Relaxed structures from a DFT study of the reaction Ti* + 2 Al(CH3)3(g) → [2 Al in Ti's place, with 2 CH3 adsorbed]* + Ti(CH3)4(g) at a top Ti atom (originally bonded to 5 O) on bare rutile TiO2(110)

They can include metastable forms and reference structures, such as a clean host or a free molecule. Learned potentials proposed many of the starting structures, and made any amorphous part.

A slab (Al2C2H18O78Ti35), relaxed in r2SCAN+rVV10 with the first 54 atoms held:
135
Lattice="10.9719 0 0 3.3121 10.4601 0 0 0 30" pbc="T T F"
H 0.693 0.504 6
H 3.074 2.247 6
H 5.455 3.991 6
H 7.835 5.734 6
H 10.216 7.477 6
H 12.597 9.221 6
H 6.201 1.511 6.433
O 2.484 1.582 6.391
O 4.865 3.325 6.391
H 8.581 3.255 6.433
H 10.962 4.998 6.433
O 7.245 5.068 6.391
H 2.371 6.741 6.433
O 9.626 6.812 6.391
H 4.751 8.485 6.433
O 12.007 8.555 6.391
H 7.132 10.228 6.433
O 3.415 10.299 6.391
O 6.676 0.872 7.001
O 9.057 2.615 7.001
O 11.438 4.358 7.001
O 2.846 6.102 7.001
O 5.227 7.845 7.001
O 7.608 9.588 7.001
Ti 0 0 8.27
Ti 5.486 0 8.27
O 9.032 0.152 8.27
O 4.321 1.591 8.27
Ti 2.381 1.743 8.27
Ti 7.867 1.743 8.27
O 11.413 1.895 8.27
O 6.701 3.335 8.27
Ti 4.761 3.487 8.27
Ti 10.247 3.487 8.27
O 2.821 3.639 8.27
O 9.082 5.078 8.27
Ti 1.656 5.23 8.27
Ti 7.142 5.23 8.27
O 5.202 5.382 8.27
O 11.463 6.821 8.27
Ti 4.037 6.973 8.27
Ti 9.523 6.973 8.27
O 7.583 7.125 8.27
O 2.871 8.565 8.27
Ti 6.417 8.717 8.27
Ti 11.903 8.717 8.27
O 9.963 8.869 8.27
O 5.252 10.308 8.27
O 6.676 0.872 9.538
O 9.057 2.615 9.538
O 11.438 4.358 9.538
O 2.846 6.102 9.538
O 5.227 7.845 9.538
O 7.608 9.588 9.538
O 2.398 1.733 10.3
O 4.776 3.472 10.302
O 7.157 5.224 10.299
O 9.538 6.969 10.304
O 11.923 8.706 10.3
O 3.34 10.453 10.302
Ti 5.901 4.403 11.444
Ti 13.104 9.636 11.441
O 8.644 0.704 11.536
Ti 1.2 0.952 11.526
O 11.01 2.445 11.543
Ti 3.525 2.628 11.517
O 7.127 2.773 11.549
O 2.42 4.193 11.533
O 9.503 4.512 11.547
Ti 8.292 6.167 11.474
Ti 10.684 7.914 11.473
O 4.757 1.031 11.572
Ti 9.024 2.646 11.568
Ti 11.426 4.422 11.565
O 4.798 5.929 11.559
O 11.878 6.257 11.551
O 7.187 7.675 11.559
O 3.283 7.994 11.574
O 9.574 9.425 11.56
O 5.674 9.738 11.566
Ti 6.673 0.904 11.727
Ti 2.835 6.12 11.729
Ti 5.2 7.888 11.697
Ti 7.584 9.637 11.695
O 2.406 1.737 12.817
O 4.772 3.486 12.842
O 7.141 5.226 12.829
O 9.536 6.98 12.83
O 11.914 8.717 12.842
O 3.333 10.43 12.834
O 9.044 2.58 13.499
O 11.481 4.375 13.494
O 5.224 7.837 13.542
O 7.627 9.59 13.539
O 6.726 0.896 13.563
O 2.831 6.065 13.564
Al 2.409 1.73 14.629
Ti 10.344 3.373 14.603
Ti 4.741 3.47 14.642
Ti 7.18 5.213 14.627
Ti 9.539 6.951 14.635
Ti 11.894 8.725 14.64
Ti 3.377 10.416 14.632
O 11.501 1.865 14.819
O 9.076 5.093 14.82
O 4.272 1.612 14.93
O 10.009 8.84 14.947
Ti 5.458 0.039 15.026
O 9.105 0.127 14.984
O 6.684 3.364 14.98
O 2.823 3.545 14.959
O 5.223 5.327 14.962
O 11.444 6.85 14.973
Ti 4.063 6.95 15.035
O 7.626 7.07 14.975
O 2.859 8.587 14.956
Ti 6.415 8.747 15.029
O 5.268 10.389 14.957
Ti 7.89 1.742 15.072
Ti 1.684 5.172 15.068
O 6.707 0.89 16.105
O 9.185 2.701 16.074
O 11.326 4.278 16.077
O 2.839 6.062 16.107
O 5.231 7.846 16.087
O 7.634 9.58 16.09
Al 10.193 3.573 17.395
H 8.797 5.775 17.535
H 0.736 1.519 17.807
C 9.129 4.991 18.225
C 11.166 2.236 18.433
H 8.224 4.586 18.69
H 9.682 5.497 19.023
H 10.497 1.653 19.073
H 0.936 2.695 19.094

A slab (Al2C2H18O78Ti35), relaxed in r2SCAN+rVV10 with the first 54 atoms held:
135
Lattice="10.9719 0 0 3.3121 10.4601 0 0 0 30" pbc="T T F"
H 0.693 0.504 6
H 3.074 2.247 6
H 5.455 3.991 6
H 7.835 5.734 6
H 10.216 7.477 6
H 12.597 9.221 6
H 6.201 1.511 6.433
O 2.484 1.582 6.391
O 4.865 3.325 6.391
H 8.581 3.255 6.433
H 10.962 4.998 6.433
O 7.245 5.068 6.391
H 2.371 6.741 6.433
O 9.626 6.812 6.391
H 4.751 8.485 6.433
O 12.007 8.555 6.391
H 7.132 10.228 6.433
O 3.415 10.299 6.391
O 6.676 0.872 7.001
O 9.057 2.615 7.001
O 11.438 4.358 7.001
O 2.846 6.102 7.001
O 5.227 7.845 7.001
O 7.608 9.588 7.001
Ti 0 0 8.27
Ti 5.486 0 8.27
O 9.032 0.152 8.27
O 4.321 1.591 8.27
Ti 2.381 1.743 8.27
Ti 7.867 1.743 8.27
O 11.413 1.895 8.27
O 6.701 3.335 8.27
Ti 4.761 3.487 8.27
Ti 10.247 3.487 8.27
O 2.821 3.639 8.27
O 9.082 5.078 8.27
Ti 1.656 5.23 8.27
Ti 7.142 5.23 8.27
O 5.202 5.382 8.27
O 11.463 6.821 8.27
Ti 4.037 6.973 8.27
Ti 9.523 6.973 8.27
O 7.583 7.125 8.27
O 2.871 8.565 8.27
Ti 6.417 8.717 8.27
Ti 11.903 8.717 8.27
O 9.963 8.869 8.27
O 5.252 10.308 8.27
O 6.676 0.872 9.538
O 9.057 2.615 9.538
O 11.438 4.358 9.538
O 2.846 6.102 9.538
O 5.227 7.845 9.538
O 7.608 9.588 9.538
O 0.006 0.01 10.302
O 2.384 1.755 10.3
O 4.755 3.476 10.308
O 7.151 5.231 10.29
O 9.539 6.977 10.291
O 11.922 8.727 10.292
Ti 5.924 4.359 11.422
Ti 8.374 6.141 11.408
Ti 1.171 0.895 11.46
O 4.737 1.031 11.537
O 9.501 4.527 11.55
O 4.812 5.945 11.543
Ti 5.18 7.89 11.537
O 3.303 8.005 11.534
O 9.547 9.426 11.546
Ti 7.64 9.582 11.537
Ti 13.025 9.601 11.538
O 5.674 9.739 11.51
O 8.628 0.728 11.585
O 10.998 2.458 11.586
Ti 3.512 2.578 11.554
O 7.096 2.772 11.554
O 2.427 4.205 11.584
O 11.897 6.264 11.555
O 7.193 7.681 11.573
Ti 10.818 7.893 11.581
Ti 6.661 0.888 11.705
Ti 9.039 2.645 11.684
Ti 11.433 4.376 11.681
Ti 2.863 6.095 11.703
O 2.398 1.712 12.836
O 7.16 5.19 12.83
O 9.556 6.953 12.828
O 11.919 8.73 12.803
O 3.363 10.434 12.844
O 4.756 3.504 12.854
O 8.995 2.661 13.544
O 11.435 4.426 13.542
O 5.209 7.856 13.494
O 7.613 9.623 13.493
O 6.611 0.87 13.561
O 2.901 6.152 13.564
Ti 6.598 8.483 14.544
Ti 10.919 0.061 14.617
Al 2.344 1.794 14.636
Ti 4.688 3.555 14.639
Ti 7.182 5.122 14.595
Ti 9.636 6.934 14.612
O 11.442 1.94 14.824
O 9.061 0.182 14.924
O 2.8 3.587 14.935
O 7.64 7.038 14.87
Ti 5.399 0.12 15.019
O 4.219 1.647 14.975
Ti 7.851 1.773 15.02
O 6.617 3.344 14.979
Ti 10.278 3.455 15.008
O 9.06 5.12 14.992
Ti 1.667 5.196 15.016
O 5.256 5.378 14.969
O 11.476 6.877 14.969
Ti 3.992 7.034 15.028
O 2.884 8.673 15.024
O 9.913 8.794 14.991
O 1.857 0.064 15.232
Ti 11.834 8.781 15.202
O 5.313 8.042 16.036
O 7.423 9.576 16.045
O 6.64 0.852 16.088
O 9.048 2.612 16.084
O 11.444 4.38 16.087
O 2.885 6.128 16.093
Al 5.758 9.654 16.721
C 11.914 8.772 17.269
H 12.512 7.908 17.568
H 12.38 9.696 17.619
H 10.905 8.701 17.681
C 5.257 10.281 18.471
H 2.252 0.857 18.633
H 4.174 10.239 18.618
H 5.712 9.681 19.263

A slab (Al2C2H18O78Ti35), relaxed in r2SCAN+rVV10 with the first 54 atoms held:
135
Lattice="10.9719 0 0 3.3121 10.4601 0 0 0 30" pbc="T T F"
H 0.693 0.504 6
H 3.074 2.247 6
H 5.455 3.991 6
H 7.835 5.734 6
H 10.216 7.477 6
H 12.597 9.221 6
H 6.201 1.511 6.433
O 2.484 1.582 6.391
O 4.865 3.325 6.391
H 8.581 3.255 6.433
H 10.962 4.998 6.433
O 7.245 5.068 6.391
H 2.371 6.741 6.433
O 9.626 6.812 6.391
H 4.751 8.485 6.433
O 12.007 8.555 6.391
H 7.132 10.228 6.433
O 3.415 10.299 6.391
O 6.676 0.872 7.001
O 9.057 2.615 7.001
O 11.438 4.358 7.001
O 2.846 6.102 7.001
O 5.227 7.845 7.001
O 7.608 9.588 7.001
Ti 0 0 8.27
Ti 5.486 0 8.27
O 9.032 0.152 8.27
O 4.321 1.591 8.27
Ti 2.381 1.743 8.27
Ti 7.867 1.743 8.27
O 11.413 1.895 8.27
O 6.701 3.335 8.27
Ti 4.761 3.487 8.27
Ti 10.247 3.487 8.27
O 2.821 3.639 8.27
O 9.082 5.078 8.27
Ti 1.656 5.23 8.27
Ti 7.142 5.23 8.27
O 5.202 5.382 8.27
O 11.463 6.821 8.27
Ti 4.037 6.973 8.27
Ti 9.523 6.973 8.27
O 7.583 7.125 8.27
O 2.871 8.565 8.27
Ti 6.417 8.717 8.27
Ti 11.903 8.717 8.27
O 9.963 8.869 8.27
O 5.252 10.308 8.27
O 6.676 0.872 9.538
O 9.057 2.615 9.538
O 11.438 4.358 9.538
O 2.846 6.102 9.538
O 5.227 7.845 9.538
O 7.608 9.588 9.538
O 2.401 1.715 10.296
O 4.788 3.454 10.301
O 7.175 5.201 10.308
O 9.543 6.946 10.298
O 11.942 8.702 10.288
O 3.353 10.447 10.299
Ti 10.776 7.861 11.412
O 8.634 0.7 11.542
Ti 3.533 2.518 11.463
O 11.03 2.461 11.549
O 2.434 4.191 11.52
Ti 5.957 4.303 11.451
O 4.813 5.919 11.502
Ti 2.866 6.066 11.534
Ti 8.386 6.053 11.473
O 7.197 7.658 11.526
Ti 5.285 7.827 11.536
O 9.566 9.398 11.54
Ti 13.211 9.632 11.528
O 4.753 1.008 11.583
O 7.129 2.764 11.594
O 9.511 4.513 11.594
O 11.9 6.256 11.552
O 3.302 7.978 11.591
O 5.687 9.711 11.559
Ti 1.181 0.838 11.651
Ti 6.703 0.843 11.683
Ti 9.091 2.574 11.689
Ti 11.477 4.337 11.703
Ti 7.631 9.561 11.702
O 0.008 0.005 12.818
O 2.417 1.739 12.833
O 9.547 6.955 12.847
O 11.883 8.724 12.819
O 4.775 3.51 12.856
O 7.132 5.241 12.857
O 6.702 0.802 13.54
O 9.132 2.574 13.54
O 2.878 6.027 13.492
O 5.302 7.799 13.485
O 11.522 4.353 13.561
O 7.611 9.515 13.561
Ti 3.893 7.191 14.51
Al 2.432 1.703 14.628
Ti 4.803 3.364 14.627
Ti 7.236 5.183 14.638
Ti 9.587 6.928 14.63
Ti 11.857 8.754 14.597
O 2.841 8.618 14.816
O 4.281 1.567 14.927
O 6.737 3.294 14.867
O 9.106 5.061 14.948
O 5.299 10.335 14.931
Ti 5.499 0.002 15.024
O 9.058 0.084 14.991
Ti 7.908 1.71 15.005
O 0.61 1.894 14.965
Ti 10.327 3.423 15.013
O 2.89 3.537 14.977
Ti 1.746 5.123 15.033
O 11.498 6.857 14.956
O 7.647 7.026 14.997
Ti 6.445 8.738 15.021
O 9.986 8.797 14.961
Ti 0.065 0.102 15.158
O 5.338 5.206 15.281
O 3.056 6.113 16.038
O 5.16 7.685 16.026
O 6.682 0.861 16.083
O 9.127 2.572 16.075
O 11.5 4.365 16.098
O 7.62 9.531 16.104
Al 4.708 6.103 16.751
C 3.339 10.41 17.221
H 2.989 9.416 17.511
H 1.022 0.12 17.637
H 10.302 0.71 17.585
C 5.175 5.498 18.517
H 4.832 4.476 18.698
H 6.256 5.51 18.676
H 4.73 6.129 19.29

A slab (Al2C2H18O78Ti35), relaxed in r2SCAN+rVV10 with the first 54 atoms held:
135
Lattice="10.9719 0 0 3.3121 10.4601 0 0 0 30" pbc="T T F"
H 0.693 0.504 6
H 3.074 2.247 6
H 5.455 3.991 6
H 7.835 5.734 6
H 10.216 7.477 6
H 12.597 9.221 6
H 6.201 1.511 6.433
O 2.484 1.582 6.391
O 4.865 3.325 6.391
H 8.581 3.255 6.433
H 10.962 4.998 6.433
O 7.245 5.068 6.391
H 2.371 6.741 6.433
O 9.626 6.812 6.391
H 4.751 8.485 6.433
O 12.007 8.555 6.391
H 7.132 10.228 6.433
O 3.415 10.299 6.391
O 6.676 0.872 7.001
O 9.057 2.615 7.001
O 11.438 4.358 7.001
O 2.846 6.102 7.001
O 5.227 7.845 7.001
O 7.608 9.588 7.001
Ti 0 0 8.27
Ti 5.486 0 8.27
O 9.032 0.152 8.27
O 4.321 1.591 8.27
Ti 2.381 1.743 8.27
Ti 7.867 1.743 8.27
O 11.413 1.895 8.27
O 6.701 3.335 8.27
Ti 4.761 3.487 8.27
Ti 10.247 3.487 8.27
O 2.821 3.639 8.27
O 9.082 5.078 8.27
Ti 1.656 5.23 8.27
Ti 7.142 5.23 8.27
O 5.202 5.382 8.27
O 11.463 6.821 8.27
Ti 4.037 6.973 8.27
Ti 9.523 6.973 8.27
O 7.583 7.125 8.27
O 2.871 8.565 8.27
Ti 6.417 8.717 8.27
Ti 11.903 8.717 8.27
O 9.963 8.869 8.27
O 5.252 10.308 8.27
O 6.676 0.872 9.538
O 9.057 2.615 9.538
O 11.438 4.358 9.538
O 2.846 6.102 9.538
O 5.227 7.845 9.538
O 7.608 9.588 9.538
O 0.02 0.019 10.309
O 2.372 1.747 10.308
O 4.751 3.475 10.3
O 7.149 5.231 10.298
O 9.532 6.974 10.292
O 11.935 8.731 10.29
Ti 5.944 4.301 11.435
Ti 10.769 7.88 11.411
O 4.738 1.026 11.524
Ti 3.483 2.576 11.481
O 7.098 2.773 11.541
O 9.494 4.529 11.543
O 4.812 5.945 11.545
Ti 8.349 6.1 11.46
O 11.896 6.28 11.548
Ti 5.22 7.819 11.541
O 3.3 8 11.538
O 9.559 9.419 11.542
Ti 7.598 9.627 11.534
O 5.681 9.733 11.52
Ti 13.191 9.658 11.531
O 8.621 0.714 11.584
O 11.005 2.473 11.597
O 2.419 4.208 11.586
O 7.19 7.673 11.573
Ti 1.165 0.859 11.669
Ti 6.682 0.856 11.691
Ti 9.067 2.614 11.68
Ti 11.434 4.377 11.683
Ti 2.853 6.106 11.712
O 4.761 3.511 12.847
O 7.161 5.195 12.833
O 9.563 6.951 12.825
O 11.908 8.707 12.823
O 3.342 10.436 12.845
O 2.418 1.71 12.863
O 6.614 0.881 13.543
O 8.994 2.671 13.528
O 11.432 4.439 13.541
O 5.208 7.856 13.5
O 7.61 9.632 13.483
O 2.896 6.153 13.57
Ti 6.595 8.505 14.542
Ti 4.692 3.548 14.626
Ti 7.165 5.138 14.612
Ti 9.632 6.938 14.605
Ti 11.889 8.765 14.603
Al 2.368 1.796 14.665
O 11.46 1.956 14.811
O 8.974 0.146 14.868
O 7.641 7.056 14.859
O 9.968 8.813 14.932
Ti 5.428 0.112 15.01
O 4.248 1.658 14.969
Ti 7.845 1.776 14.996
O 6.626 3.359 14.978
Ti 10.279 3.478 14.992
O 2.807 3.593 14.95
O 9.05 5.126 15.006
Ti 1.679 5.206 15.028
O 5.261 5.393 14.974
O 11.482 6.879 14.959
Ti 3.995 7.063 15.04
O 2.832 8.653 14.989
Ti 10.89 0.153 15.142
O 1.927 0.117 15.346
O 5.308 8.084 16.046
O 7.493 9.546 16.02
O 6.642 0.874 16.083
O 9.07 2.589 16.057
O 11.441 4.381 16.085
O 2.891 6.142 16.098
Al 5.866 9.652 16.79
C 10.64 0.145 17.224
H 9.581 0.33 17.41
H 11.215 0.942 17.699
H 3.243 9.64 17.667
C 5.892 10.118 18.662
H 2.538 0.74 18.812
H 6.834 9.772 19.096
H 5.076 9.683 19.24
